Relaxed structures from a DFT study of Rh on Si's site in Si (Fd-3m)

They can include metastable forms and reference structures, such as a clean host or a free molecule. Learned potentials proposed many of the starting structures, and made any amorphous part.

A periodic cell (RhSi215, net moment 1 μB), relaxed in HSE06:
216
Lattice="16.3327 0 0 0 0 16.3327 0 -16.3327 0" pbc="T T T"
Si 0.679 -15.655 0.679
Si 6.123 -15.656 0.671
Si 11.572 -15.659 0.672
Si 3.403 -12.934 0.676
Si 8.845 -12.934 0.676
Si 14.291 -12.944 0.666
Si 0.68 -10.212 0.681
Si 6.124 -10.21 0.68
Si 11.566 -10.214 0.679
Si 3.402 -7.487 0.682
Si 8.846 -7.488 0.683
Si 14.286 -7.507 0.702
Si 0.68 -4.768 0.688
Si 6.125 -4.764 0.682
Si 11.562 -4.768 0.69
Si 3.399 -2.044 0.677
Si 8.856 -2.044 0.669
Si 14.29 -2.046 0.682
Si 4.767 -14.293 2.036
Si 10.209 -14.295 2.034
Si 15.652 -14.293 2.038
Si 2.044 -11.571 2.039
Si 7.487 -11.571 2.04
Si 12.931 -11.576 2.034
Si 4.764 -8.848 2.042
Si 10.209 -8.848 2.043
Si 2.045 -6.125 2.048
Si 7.486 -6.125 2.045
Si 12.928 -6.128 2.048
Si 4.764 -3.403 2.042
Si 10.203 -3.404 2.046
Si 15.652 -3.404 2.044
Si 2.042 -0.682 2.039
Si 7.488 -0.683 2.031
Si 12.929 -0.683 2.041
Si 15.654 -8.857 2.051
Si 3.405 -15.653 3.398
Si 8.844 -15.653 3.395
Si 14.289 -15.652 3.4
Si 0.68 -12.929 3.398
Si 6.124 -12.93 3.4
Si 11.566 -12.931 3.396
Si 3.401 -10.208 3.402
Si 8.846 -10.208 3.403
Si 14.287 -10.208 3.402
Si 0.68 -7.486 3.407
Si 6.124 -7.485 3.405
Si 11.566 -7.485 3.409
Si 3.405 -4.763 3.407
Si 8.844 -4.763 3.41
Si 14.289 -4.764 3.405
Si 0.681 -2.041 3.402
Si 6.13 -2.041 3.402
Si 11.566 -2.041 3.403
Si 2.045 -14.29 4.757
Si 7.486 -14.291 4.76
Si 12.928 -14.288 4.758
Si 4.764 -11.568 4.762
Si 10.209 -11.567 4.762
Si 15.654 -11.559 4.753
Si 2.044 -8.844 4.766
Si 7.487 -8.845 4.765
Si 12.931 -8.839 4.771
Si 4.767 -6.122 4.769
Si 10.209 -6.121 4.772
Si 15.652 -6.122 4.767
Si 2.042 -3.401 4.766
Si 7.488 -3.4 4.774
Si 12.929 -3.4 4.765
Si 4.764 -0.68 4.762
Si 10.203 -0.679 4.759
Si 15.652 -0.679 4.761
Si 6.125 -15.651 6.123
Si 0.681 -15.647 6.117
Si 11.562 -15.648 6.116
Si 3.402 -12.928 6.123
Si 8.846 -12.927 6.122
Si 14.286 -12.908 6.103
Si 0.68 -10.203 6.124
Si 6.124 -10.205 6.125
Si 11.566 -10.202 6.126
Si 3.403 -7.481 6.129
Si 8.845 -7.481 6.129
Si 14.291 -7.471 6.139
Si 0.679 -4.76 6.126
Si 6.123 -4.759 6.134
Si 11.572 -4.757 6.133
Si 3.399 -2.038 6.127
Si 8.856 -2.039 6.136
Si 14.29 -2.037 6.123
Si 15.66 -14.253 7.447
Si 4.763 -14.29 7.484
Si 10.205 -14.289 7.483
Si 2.045 -11.563 7.485
Si 7.486 -11.565 7.485
Si 12.928 -11.563 7.483
Si 4.767 -8.841 7.488
Si 10.209 -8.839 7.489
Si 15.652 -8.843 7.488
Si 2.038 -6.121 7.489
Si 7.49 -6.117 7.493
Si 12.933 -6.1 7.51
Si 4.755 -3.4 7.493
Si 10.228 -3.394 7.505
Si 15.651 -3.397 7.485
Si 2.034 -0.674 7.488
Si 7.485 -0.68 7.487
Si 12.927 -0.669 7.474
Si 3.4 -15.651 8.846
Si 8.846 -15.651 8.845
Si 14.275 -15.589 8.784
Si 0.681 -12.922 8.842
Si 6.125 -12.929 8.846
Si 11.562 -12.921 8.842
Si 3.405 -10.203 8.848
Si 8.844 -10.2 8.848
Si 14.289 -10.205 8.847
Si 0.679 -7.484 8.85
Si 6.123 -2.04 8.849
Si 6.123 -7.476 8.851
Si 11.572 -7.477 8.853
Si 3.385 -4.754 8.857
Si 8.857 -4.756 8.855
Si 14.302 -4.728 8.883
Si 0.654 -2.03 8.853
Si 11.603 -2.027 8.874
Si 15.585 -0.613 10.14
Si 2.034 -14.293 10.202
Si 7.485 -14.293 10.207
Si 12.926 -14.279 10.197
Si 4.764 -11.568 10.207
Si 10.203 -11.565 10.206
Si 15.652 -11.566 10.206
Si 2.041 -8.845 10.209
Si 7.488 -8.836 10.21
Si 12.929 -8.846 10.21
Si 4.755 -6.117 10.211
Si 10.228 -6.106 10.216
Si 15.651 -6.126 10.213
Si 2.014 -3.392 10.218
Si 7.487 -3.399 10.211
Si 4.758 -0.681 10.209
Si 10.21 -0.677 10.205
Si 13.002 -3.316 10.295
Si 0.654 -15.658 11.557
Si 6.123 -15.655 11.568
Si 11.603 -15.679 11.555
Si 3.399 -12.932 11.566
Si 8.856 -12.941 11.566
Si 14.29 -12.928 11.564
Si 0.681 -10.208 11.569
Si 6.13 -10.208 11.569
Si 11.566 -10.208 11.569
Si 3.399 -7.483 11.572
Si 8.856 -7.474 11.572
Si 14.289 -7.488 11.573
Si 0.653 -4.756 11.58
Si 6.123 -4.761 11.57
Si 11.602 -4.738 11.583
Si 3.392 -2.041 11.569
Si 8.853 -2.041 11.569
Rh 14.444 -2.041 11.568
Si 13.003 -0.768 12.843
Si 4.755 -14.298 12.927
Si 10.228 -14.31 12.921
Si 15.651 -14.29 12.924
Si 2.041 -11.571 12.928
Si 7.488 -11.58 12.927
Si 12.929 -11.57 12.927
Si 10.203 -8.851 12.931
Si 4.764 -8.847 12.931
Si 15.652 -8.85 12.932
Si 2.033 -6.122 12.936
Si 7.484 -6.123 12.931
Si 12.926 -6.137 12.941
Si 4.758 -3.401 12.929
Si 10.21 -3.406 12.933
Si 2.014 -0.69 12.92
Si 7.487 -0.683 12.927
Si 15.583 -3.468 12.996
Si 3.385 -15.662 14.281
Si 8.857 -15.66 14.283
Si 14.302 -15.688 14.255
Si 0.679 -12.932 14.288
Si 6.123 -12.939 14.286
Si 11.572 -12.938 14.284
Si 3.405 -10.213 14.29
Si 8.844 -10.215 14.29
Si 14.289 -10.211 14.291
Si 0.68 -7.493 14.296
Si 6.125 -7.487 14.292
Si 11.562 -7.495 14.295
Si 3.4 -4.764 14.292
Si 8.846 -4.765 14.292
Si 0.654 -2.053 14.284
Si 11.603 -2.056 14.265
Si 6.123 -2.042 14.288
Si 14.274 -4.826 14.354
Si 2.038 -14.295 15.648
Si 7.49 -14.299 15.644
Si 12.933 -14.315 15.628
Si 4.767 -11.574 15.65
Si 10.209 -11.577 15.648
Si 15.652 -11.572 15.65
Si 2.033 -3.409 15.649
Si 4.755 -0.683 15.645
Si 10.228 -0.689 15.633
Si 2.045 -8.853 15.653
Si 7.486 -8.85 15.652
Si 12.928 -8.853 15.655
Si 15.659 -6.163 15.69
Si 4.763 -6.126 15.653
Si 10.205 -6.127 15.654
Si 7.484 -3.403 15.65
Si 12.926 -3.414 15.664
Si 15.651 -0.686 15.653

A periodic cell (RhSi215, charge +1), relaxed in HSE06:
216
Lattice="16.3327 0 0 0 0 16.3327 0 -16.3327 0" pbc="T T T"
Si 0.681 -15.652 0.683
Si 6.122 -15.652 0.678
Si 11.569 -15.652 0.681
Si 3.403 -12.93 0.679
Si 8.847 -12.93 0.681
Si 14.291 -12.93 0.681
Si 0.681 -10.211 0.678
Si 6.125 -10.208 0.68
Si 11.569 -10.207 0.681
Si 3.403 -7.486 0.681
Si 8.847 -7.486 0.68
Si 14.291 -7.483 0.677
Si 0.681 -4.764 0.681
Si 6.125 -4.764 0.681
Si 11.569 -4.764 0.68
Si 3.403 -2.041 0.681
Si 8.85 -2.042 0.677
Si 14.291 -2.041 0.683
Si 4.764 -14.291 2.041
Si 10.208 -14.291 2.042
Si 15.652 -14.29 2.041
Si 2.041 -11.569 2.041
Si 7.486 -11.569 2.041
Si 12.93 -11.569 2.042
Si 4.764 -8.847 2.041
Si 10.208 -8.847 2.041
Si 15.652 -8.847 2.041
Si 2.042 -6.125 2.042
Si 7.486 -6.125 2.041
Si 12.93 -6.125 2.041
Si 4.764 -3.402 2.042
Si 10.208 -3.402 2.041
Si 15.652 -3.403 2.041
Si 2.043 -0.68 2.042
Si 7.486 -0.68 2.041
Si 12.929 -0.68 2.041
Si 3.403 -15.652 3.402
Si 8.85 -15.652 3.405
Si 14.291 -15.652 3.4
Si 0.681 -12.93 3.402
Si 6.126 -12.93 3.402
Si 11.569 -12.93 3.403
Si 3.403 -10.207 3.402
Si 8.847 -10.208 3.402
Si 14.291 -10.21 3.405
Si 0.681 -7.483 3.405
Si 6.125 -7.486 3.402
Si 11.569 -7.486 3.402
Si 3.403 -4.763 3.403
Si 8.847 -4.764 3.402
Si 14.291 -4.764 3.402
Si 0.681 -2.041 3.4
Si 6.122 -2.042 3.405
Si 11.569 -2.041 3.402
Si 2.045 -14.287 4.76
Si 7.487 -14.291 4.763
Si 12.933 -14.293 4.764
Si 4.765 -11.568 4.763
Si 10.208 -11.569 4.764
Si 15.656 -11.574 4.769
Si 2.042 -8.846 4.763
Si 7.486 -8.847 4.763
Si 12.93 -8.847 4.763
Si 4.764 -6.124 4.764
Si 10.207 -6.125 4.763
Si 15.649 -6.119 4.769
Si 2.039 -3.4 4.764
Si 7.485 -3.402 4.763
Si 12.926 -3.406 4.76
Si 4.759 -0.677 4.769
Si 10.213 -0.684 4.769
Si 15.652 -0.68 4.759
Si 0.682 -15.651 6.115
Si 6.126 -15.652 6.124
Si 11.576 -15.647 6.131
Si 3.404 -12.929 6.124
Si 8.848 -12.93 6.125
Si 14.286 -12.936 6.131
Si 0.681 -10.207 6.124
Si 6.126 -10.207 6.125
Si 11.569 -10.209 6.125
Si 3.403 -7.485 6.125
Si 8.846 -7.486 6.125
Si 14.291 -7.487 6.124
Si 0.686 -4.757 6.131
Si 6.124 -4.763 6.125
Si 11.568 -4.764 6.124
Si 3.396 -2.047 6.131
Si 8.846 -2.041 6.124
Si 14.29 -2.042 6.115
Si 4.768 -14.287 7.482
Si 10.208 -14.293 7.488
Si 15.673 -14.298 7.493
Si 2.045 -11.565 7.482
Si 7.487 -11.569 7.486
Si 12.933 -11.569 7.488
Si 4.764 -8.846 7.486
Si 10.208 -8.848 7.486
Si 15.652 -8.847 7.485
Si 2.039 -6.124 7.488
Si 7.485 -6.125 7.486
Si 12.926 -6.129 7.482
Si 4.764 -3.4 7.488
Si 10.204 -3.406 7.482
Si 15.631 -3.396 7.493
Si 2.035 -0.659 7.493
Si 7.486 -0.68 7.485
Si 12.937 -0.702 7.493
Si 3.413 -15.651 8.846
Si 8.845 -15.652 8.847
Si 0.682 -12.92 8.846
Si 6.126 -12.93 8.847
Si 11.576 -12.936 8.841
Si 3.403 -10.207 8.847
Si 8.85 -10.211 8.846
Si 14.291 -10.205 8.847
Si 0.681 -7.488 8.847
Si 6.122 -7.483 8.846
Si 11.569 -7.487 8.847
Si 3.396 -4.757 8.841
Si 8.846 -4.764 8.847
Si 14.29 -4.774 8.846
Si 6.127 -2.041 8.847
Si 11.559 -2.042 8.846
Si 14.308 -15.668 8.863
Si 0.664 -2.025 8.863
Si 2.035 -14.298 10.187
Si 7.486 -14.29 10.208
Si 12.937 -14.298 10.229
Si 4.759 -11.574 10.204
Si 10.213 -11.574 10.211
Si 15.652 -11.564 10.208
Si 2.043 -8.847 10.208
Si 7.486 -8.847 10.208
Si 12.929 -8.847 10.208
Si 4.759 -6.119 10.211
Si 10.213 -6.119 10.204
Si 15.652 -6.13 10.208
Si 2.035 -3.396 10.229
Si 7.486 -3.403 10.208
Si 12.938 -3.395 10.187
Si 4.769 -0.68 10.208
Si 10.203 -0.68 10.208
Rh 15.652 -0.68 10.208
Si 0.664 -15.668 11.553
Si 6.127 -15.652 11.569
Si 11.559 -15.651 11.57
Si 3.396 -12.936 11.574
Si 8.846 -12.93 11.569
Si 14.29 -12.92 11.57
Si 0.681 -10.205 11.569
Si 6.122 -10.211 11.569
Si 11.569 -10.207 11.569
Si 3.403 -7.487 11.569
Si 8.85 -7.483 11.569
Si 14.291 -7.488 11.569
Si 0.681 -4.774 11.57
Si 6.126 -4.764 11.569
Si 11.576 -4.757 11.574
Si 3.413 -2.042 11.57
Si 8.845 -2.041 11.569
Si 14.308 -2.024 11.552
Si 4.764 -14.293 12.927
Si 10.204 -14.287 12.934
Si 15.631 -14.298 12.923
Si 2.039 -11.569 12.927
Si 7.485 -11.569 12.93
Si 12.926 -11.565 12.934
Si 4.764 -8.847 12.93
Si 10.208 -8.846 12.93
Si 15.652 -8.847 12.931
Si 2.045 -6.129 12.934
Si 7.487 -6.125 12.93
Si 12.933 -6.124 12.928
Si 4.768 -3.406 12.934
Si 10.209 -3.4 12.928
Si 15.673 -3.395 12.923
Si 2.035 -0.702 12.923
Si 7.486 -0.68 12.931
Si 12.938 -0.659 12.923
Si 8.846 -15.652 14.291
Si 14.29 -15.651 14.301
Si 3.396 -15.647 14.284
Si 0.686 -12.936 14.284
Si 6.124 -12.93 14.291
Si 11.568 -12.929 14.292
Si 3.403 -10.209 14.291
Si 8.847 -10.207 14.291
Si 14.291 -10.207 14.291
Si 0.681 -7.487 14.291
Si 6.125 -7.486 14.291
Si 11.569 -7.485 14.291
Si 3.404 -4.764 14.292
Si 8.848 -4.764 14.291
Si 14.286 -4.757 14.284
Si 0.681 -2.042 14.301
Si 6.126 -2.041 14.291
Si 11.576 -2.046 14.284
Si 15.649 -11.574 15.647
Si 15.656 -6.119 15.647
Si 4.759 -0.684 15.647
Si 10.213 -0.677 15.647
Si 2.039 -14.293 15.652
Si 7.485 -14.291 15.652
Si 12.926 -14.287 15.656
Si 4.764 -11.569 15.652
Si 10.207 -11.568 15.653
Si 2.042 -8.848 15.652
Si 7.486 -8.847 15.652
Si 12.93 -8.846 15.652
Si 4.765 -6.125 15.653
Si 10.208 -6.124 15.652
Si 2.045 -3.406 15.656
Si 7.487 -3.402 15.652
Si 12.933 -3.4 15.652
Si 15.652 -0.68 15.657

A periodic cell (RhSi215, charge -1), relaxed in HSE06:
216
Lattice="16.3327 0 0 0 0 16.3327 0 -16.3327 0" pbc="T T T"
Si 0.681 -15.657 0.676
Si 6.121 -15.657 0.66
Si 11.568 -15.655 0.675
Si 3.4 -12.937 0.665
Si 8.841 -12.934 0.669
Si 14.291 -12.935 0.672
Si 0.678 -10.219 0.668
Si 6.121 -10.211 0.677
Si 11.565 -10.213 0.674
Si 3.399 -7.488 0.683
Si 8.845 -7.487 0.682
Si 14.286 -7.507 0.702
Si 0.683 -4.768 0.69
Si 6.123 -4.764 0.686
Si 11.562 -4.764 0.692
Si 3.412 -2.044 0.688
Si 8.843 -2.042 0.684
Si 14.291 -2.044 0.683
Si 4.769 -14.292 2.027
Si 10.202 -14.292 2.031
Si 15.654 -14.292 2.036
Si 2.045 -11.571 2.03
Si 7.486 -11.569 2.036
Si 12.931 -11.569 2.033
Si 4.763 -8.846 2.041
Si 10.21 -8.846 2.041
Si 15.658 -8.846 2.041
Si 7.486 -6.123 2.046
Si 12.931 -6.124 2.05
Si 15.654 -3.401 2.047
Si 2.045 -0.68 2.041
Si 7.475 -0.68 2.041
Si 12.929 -0.68 2.041
Si 2.045 -6.121 2.052
Si 4.769 -3.4 2.056
Si 10.202 -3.4 2.051
Si 8.843 -15.651 3.398
Si 3.412 -15.649 3.395
Si 14.291 -15.649 3.399
Si 0.683 -12.925 3.392
Si 6.123 -12.929 3.396
Si 11.562 -12.929 3.39
Si 3.399 -10.205 3.4
Si 8.845 -10.206 3.4
Si 14.286 -10.186 3.381
Si 0.678 -7.473 3.414
Si 6.121 -7.482 3.406
Si 11.565 -7.48 3.408
Si 3.4 -4.756 3.417
Si 8.841 -4.759 3.414
Si 14.291 -4.757 3.41
Si 0.681 -2.035 3.406
Si 6.121 -2.036 3.422
Si 11.568 -2.038 3.407
Si 2.052 -14.286 4.749
Si 15.658 -11.523 4.718
Si 7.483 -14.29 4.761
Si 12.926 -14.28 4.75
Si 4.764 -11.565 4.759
Si 10.207 -11.566 4.761
Si 2.045 -8.835 4.766
Si 7.486 -8.841 4.764
Si 12.931 -8.838 4.764
Si 4.766 -6.116 4.772
Si 10.208 -6.115 4.773
Si 15.653 -6.101 4.786
Si 2.036 -3.391 4.78
Si 7.489 -3.393 4.782
Si 12.935 -3.391 4.771
Si 4.748 -0.678 4.783
Si 10.211 -0.671 4.766
Si 15.654 -0.671 4.765
Si 14.277 -12.851 6.046
Si 6.125 -15.65 6.128
Si 0.686 -15.63 6.111
Si 11.58 -15.646 6.127
Si 3.406 -12.926 6.121
Si 8.846 -12.928 6.123
Si 0.683 -10.198 6.12
Si 6.123 -10.201 6.124
Si 11.562 -10.195 6.123
Si 3.4 -7.471 6.132
Si 8.841 -7.474 6.129
Si 14.291 -7.478 6.13
Si 11.576 -4.755 6.132
Si 6.115 -4.748 6.139
Si 8.864 -2.036 6.14
Si 14.292 -2.027 6.133
Si 0.669 -4.723 6.164
Si 3.366 -2.019 6.159
Si 15.667 -14.162 7.357
Si 4.76 -14.292 7.487
Si 10.212 -14.287 7.482
Si 2.052 -11.554 7.481
Si 7.483 -11.566 7.484
Si 12.926 -11.555 7.475
Si 4.769 -8.832 7.487
Si 10.202 -8.837 7.487
Si 15.654 -8.841 7.486
Si 2.036 -6.107 7.496
Si 7.489 -6.105 7.494
Si 12.935 -6.117 7.496
Si 4.743 -3.389 7.499
Si 10.247 -3.378 7.509
Si 15.645 -3.341 7.547
Si 1.974 -0.673 7.536
Si 7.49 -0.678 7.492
Si 12.984 -0.63 7.499
Si 14.44 -15.526 8.722
Si 8.861 -15.654 8.849
Si 3.385 -15.646 8.841
Si 0.686 -12.916 8.825
Si 6.125 -12.934 8.845
Si 11.579 -12.932 8.841
Si 3.412 -10.2 8.844
Si 8.842 -10.204 8.846
Si 14.291 -10.204 8.844
Si 11.568 -7.481 8.85
Si 0.681 -7.481 8.852
Si 6.121 -7.466 8.852
Si 14.292 -4.755 8.861
Si 3.366 -4.729 8.868
Si 8.864 -4.747 8.852
Si 6.119 -2.035 8.853
Si 11.637 -2.019 8.868
Si 0.538 -1.888 9
Si 1.975 -14.341 10.2
Si 7.49 -14.297 10.206
Si 12.983 -14.304 10.157
Si 4.748 -11.588 10.205
Si 10.21 -11.571 10.198
Si 15.654 -11.571 10.198
Si 2.045 -8.846 10.207
Si 7.475 -8.846 10.208
Si 12.929 -8.846 10.207
Si 4.748 -6.105 10.21
Si 10.211 -6.122 10.217
Si 15.654 -6.122 10.217
Si 1.975 -3.352 10.215
Si 7.489 -3.395 10.209
Si 4.744 -0.68 10.208
Si 10.236 -0.68 10.208
Rh 15.349 -0.68 10.208
Si 12.983 -3.389 10.258
Si 0.538 -15.804 11.415
Si 11.637 -15.673 11.547
Si 3.366 -12.964 11.547
Si 6.119 -15.658 11.562
Si 8.864 -12.946 11.563
Si 14.292 -12.938 11.554
Si 0.681 -10.212 11.563
Si 6.121 -10.227 11.563
Si 11.568 -10.212 11.565
Si 3.412 -7.493 11.571
Si 8.843 -7.489 11.569
Si 14.291 -7.488 11.571
Si 0.686 -4.777 11.59
Si 6.125 -4.759 11.57
Si 11.579 -4.76 11.574
Si 3.385 -2.047 11.574
Si 8.861 -2.038 11.566
Si 14.44 -2.167 11.694
Si 15.645 -14.352 12.868
Si 4.743 -14.304 12.916
Si 10.248 -14.315 12.906
Si 2.036 -11.585 12.919
Si 7.489 -11.588 12.921
Si 12.935 -11.576 12.919
Si 4.769 -8.861 12.928
Si 10.202 -8.856 12.928
Si 15.654 -8.852 12.929
Si 2.052 -6.139 12.934
Si 7.483 -6.126 12.931
Si 12.926 -6.137 12.94
Si 4.76 -3.401 12.928
Si 10.212 -3.406 12.933
Si 1.974 -0.687 12.879
Si 7.489 -0.682 12.923
Si 12.984 -0.73 12.916
Si 15.668 -3.531 13.058
Si 3.366 -15.674 14.256
Si 8.864 -15.657 14.275
Si 14.292 -15.666 14.282
Si 0.669 -12.97 14.251
Si 6.115 -12.945 14.276
Si 11.576 -12.938 14.283
Si 3.4 -10.222 14.283
Si 8.841 -10.219 14.286
Si 14.291 -10.215 14.285
Si 0.683 -7.495 14.295
Si 6.123 -7.491 14.291
Si 11.562 -7.497 14.292
Si 3.406 -4.767 14.294
Si 8.846 -4.765 14.293
Si 0.686 -2.063 14.304
Si 6.125 -2.043 14.287
Si 11.58 -2.046 14.288
Si 14.277 -4.842 14.369
Si 2.036 -14.302 15.635
Si 7.489 -14.299 15.633
Si 12.935 -14.301 15.644
Si 4.766 -11.577 15.643
Si 10.208 -11.578 15.642
Si 15.653 -11.591 15.629
Si 2.045 -8.858 15.649
Si 4.748 -0.683 15.632
Si 10.211 -0.689 15.649
Si 15.654 -0.689 15.65
Si 7.486 -8.852 15.651
Si 12.931 -8.855 15.651
Si 15.658 -6.17 15.697
Si 4.764 -6.128 15.656
Si 10.207 -6.127 15.655
Si 2.052 -3.407 15.666
Si 7.483 -3.403 15.654
Si 12.926 -3.412 15.665

A periodic cell (RhSi215, charge +1), relaxed in HSE06:
216
Lattice="16.3327 0 0 0 0 16.3327 0 -16.3327 0" pbc="T T T"
Si 6.127 -15.653 0.681
Si 11.572 -15.655 0.68
Si 0.685 -15.649 0.684
Si 3.405 -12.929 0.681
Si 8.848 -12.93 0.68
Si 14.296 -12.935 0.675
Si 0.681 -10.207 0.681
Si 6.126 -10.208 0.681
Si 11.57 -10.209 0.681
Si 3.404 -7.486 0.68
Si 8.847 -7.487 0.681
Si 14.289 -7.481 0.675
Si 0.679 -4.761 0.68
Si 6.125 -4.764 0.681
Si 11.566 -4.767 0.684
Si 3.399 -2.038 0.675
Si 8.853 -2.045 0.675
Si 14.292 -2.042 0.685
Si 4.765 -14.291 2.042
Si 10.209 -14.291 2.041
Si 15.653 -14.291 2.042
Si 2.043 -11.569 2.042
Si 7.487 -11.569 2.041
Si 12.931 -11.572 2.039
Si 4.765 -8.847 2.041
Si 10.209 -8.848 2.042
Si 15.654 -8.844 2.039
Si 2.043 -6.125 2.041
Si 7.486 -6.125 2.042
Si 12.931 -6.125 2.042
Si 4.762 -3.403 2.039
Si 10.209 -3.403 2.042
Si 15.653 -3.403 2.044
Si 2.043 -0.681 2.042
Si 7.49 -0.68 2.039
Si 12.931 -0.681 2.044
Si 3.404 -15.653 3.403
Si 8.848 -15.653 3.402
Si 14.292 -15.651 3.402
Si 0.681 -12.93 3.403
Si 6.126 -12.93 3.402
Si 11.57 -12.93 3.402
Si 3.404 -10.208 3.402
Si 8.848 -10.208 3.402
Si 14.292 -10.208 3.402
Si 0.681 -7.486 3.402
Si 6.126 -7.486 3.402
Si 11.57 -7.486 3.403
Si 3.404 -4.764 3.402
Si 8.848 -4.764 3.403
Si 14.292 -4.765 3.402
Si 0.683 -2.042 3.402
Si 6.126 -2.042 3.402
Si 11.569 -2.042 3.402
Si 2.043 -14.291 4.764
Si 7.486 -14.291 4.763
Si 12.931 -14.291 4.763
Si 4.765 -11.569 4.763
Si 10.209 -11.569 4.763
Si 15.654 -11.572 4.766
Si 2.043 -8.848 4.763
Si 7.487 -8.847 4.763
Si 12.931 -8.844 4.766
Si 4.765 -6.125 4.763
Si 10.209 -6.125 4.764
Si 15.653 -6.125 4.763
Si 2.043 -3.403 4.763
Si 7.49 -3.403 4.766
Si 12.931 -3.403 4.761
Si 4.762 -0.68 4.766
Si 10.209 -0.681 4.763
Si 15.653 -0.681 4.761
Si 0.679 -15.655 6.125
Si 6.125 -15.653 6.124
Si 11.566 -15.649 6.12
Si 3.404 -12.93 6.125
Si 8.847 -12.929 6.124
Si 14.289 -12.935 6.13
Si 0.681 -10.209 6.124
Si 6.126 -10.208 6.124
Si 11.57 -10.207 6.124
Si 3.405 -7.487 6.124
Si 8.848 -7.486 6.125
Si 14.296 -7.481 6.13
Si 0.685 -4.768 6.12
Si 6.127 -4.764 6.124
Si 11.572 -4.761 6.125
Si 3.399 -2.045 6.13
Si 8.853 -2.038 6.13
Si 14.292 -2.042 6.12
Si 4.764 -14.291 7.486
Si 10.208 -14.29 7.485
Si 15.659 -14.298 7.492
Si 2.043 -11.57 7.486
Si 7.486 -11.569 7.486
Si 12.931 -11.568 7.485
Si 4.765 -8.848 7.486
Si 10.209 -8.846 7.486
Si 15.653 -8.848 7.485
Si 2.044 -6.126 7.485
Si 7.488 -6.125 7.486
Si 12.926 -6.118 7.492
Si 4.766 -3.403 7.485
Si 10.216 -3.408 7.492
Si 15.654 -3.404 7.476
Si 2.036 -0.675 7.492
Si 7.486 -0.681 7.485
Si 12.93 -0.68 7.476
Si 3.403 -15.655 8.849
Si 8.844 -15.649 8.843
Si 0.679 -12.93 8.849
Si 6.125 -12.93 8.847
Si 11.566 -12.926 8.843
Si 3.404 -10.209 8.847
Si 8.848 -10.207 8.847
Si 14.292 -10.208 8.846
Si 0.685 -7.49 8.843
Si 6.127 -7.486 8.847
Si 11.573 -7.486 8.849
Si 3.408 -4.768 8.843
Si 8.848 -4.761 8.849
Si 6.126 -2.042 8.846
Si 14.271 -15.659 8.854
Si 14.313 -4.757 8.854
Si 0.675 -2.063 8.854
Si 11.577 -2.021 8.854
Si 2.036 -14.298 10.202
Si 7.486 -14.291 10.208
Si 12.93 -14.281 10.207
Si 4.762 -11.572 10.207
Si 10.209 -11.568 10.208
Si 15.653 -11.567 10.208
Si 2.043 -8.848 10.208
Si 7.49 -8.844 10.207
Si 12.931 -8.849 10.208
Si 4.766 -6.125 10.208
Si 10.216 -6.118 10.202
Si 15.654 -6.135 10.207
Si 2.053 -3.404 10.207
Si 7.484 -3.403 10.208
Si 12.948 -3.386 10.224
Si 4.767 -0.681 10.208
Si 10.199 -0.68 10.207
Si 15.637 -0.697 10.224
Si 11.577 -15.659 11.548
Si 0.675 -4.757 11.548
Si 0.675 -15.659 11.59
Si 6.126 -15.651 11.569
Si 3.399 -12.935 11.572
Si 8.853 -12.935 11.565
Si 14.292 -12.925 11.569
Si 0.683 -10.208 11.569
Si 6.126 -10.208 11.569
Si 11.569 -10.208 11.569
Si 3.399 -7.481 11.565
Si 8.853 -7.481 11.572
Si 14.292 -7.491 11.569
Si 6.126 -4.765 11.569
Si 11.577 -4.757 11.59
Si 3.409 -2.042 11.569
Si 8.843 -2.042 11.569
Rh 14.292 -2.042 11.569
Si 4.766 -14.291 12.93
Si 10.216 -14.298 12.935
Si 15.654 -14.281 12.931
Si 2.043 -11.568 12.93
Si 7.49 -11.572 12.93
Si 12.931 -11.567 12.93
Si 4.762 -8.844 12.93
Si 10.209 -8.848 12.93
Si 15.653 -8.849 12.93
Si 2.036 -6.118 12.935
Si 7.486 -6.125 12.93
Si 12.93 -6.135 12.931
Si 4.767 -3.403 12.93
Si 10.199 -3.404 12.931
Si 15.637 -3.386 12.913
Si 2.053 -0.68 12.931
Si 7.485 -0.681 12.93
Si 12.948 -0.697 12.913
Si 8.848 -15.655 14.289
Si 14.313 -15.659 14.284
Si 3.408 -15.649 14.295
Si 0.685 -12.926 14.295
Si 6.127 -12.93 14.291
Si 11.572 -12.93 14.289
Si 3.404 -10.207 14.291
Si 8.848 -10.209 14.291
Si 14.292 -10.208 14.292
Si 0.679 -7.486 14.289
Si 6.125 -7.486 14.291
Si 11.566 -7.49 14.295
Si 3.403 -4.761 14.289
Si 8.844 -4.767 14.295
Si 14.271 -4.757 14.284
Si 11.577 -2.063 14.284
Si 0.675 -2.021 14.284
Si 6.126 -2.042 14.292
Si 12.926 -14.298 15.645
Si 15.659 -6.118 15.645
Si 2.036 -3.408 15.645
Si 10.216 -0.675 15.645
Si 2.044 -14.29 15.653
Si 7.488 -14.291 15.652
Si 4.765 -11.569 15.652
Si 10.209 -11.57 15.652
Si 15.653 -11.568 15.652
Si 2.043 -8.846 15.652
Si 7.486 -8.848 15.652
Si 12.931 -8.848 15.652
Si 4.764 -6.125 15.652
Si 10.208 -6.126 15.653
Si 7.486 -3.403 15.652
Si 12.93 -3.404 15.662
Si 4.766 -0.681 15.652
Si 15.654 -0.68 15.662
